Relaxed crystal structures

LiSn4Te5 (I4/mmm), relaxed in r2SCAN+rVV10:
{"group": "I4/mmm", "cell": {"a": 4.395, "c": 31.224}, "sites": [["Li", "2a", 0, 0, 0], ["Sn", "4e", 0, 0, 0.1984], ["Sn", "4e", 0, 0, 0.406], ["Te", "2b", 0, 0, 0.5], ["Te", "4e", 0, 0, 0.1002], ["Te", "4e", 0, 0, 0.3006]]}

LiSn4Te5 (C2/m), relaxed in r2SCAN+rVV10:
{"group": "C2/m", "cell": {"a": 14.611, "b": 4.387, "c": 10.781, "beta": 120.1}, "sites": [["Li", "2a", 0, 0, 0], ["Sn", "4i", 0.1958, 0, 0.807], ["Sn", "4i", 0.3943, 0, 0.5974], ["Te", "2c", 0, 0, 0.5], ["Te", "4i", 0.1943, 0, 0.291], ["Te", "4i", 0.4048, 0, 0.0987]]}

LiSn3Te4 (I4/mmm), relaxed in r2SCAN+rVV10:
{"group": "I4/mmm", "cell": {"a": 6.182, "c": 12.401}, "sites": [["Li", "2a", 0, 0, 0], ["Sn", "2b", 0, 0, 0.5], ["Sn", "4d", 0, 0.5, 0.25], ["Te", "4c", 0, 0.5, 0], ["Te", "4e", 0, 0, 0.2486]]}
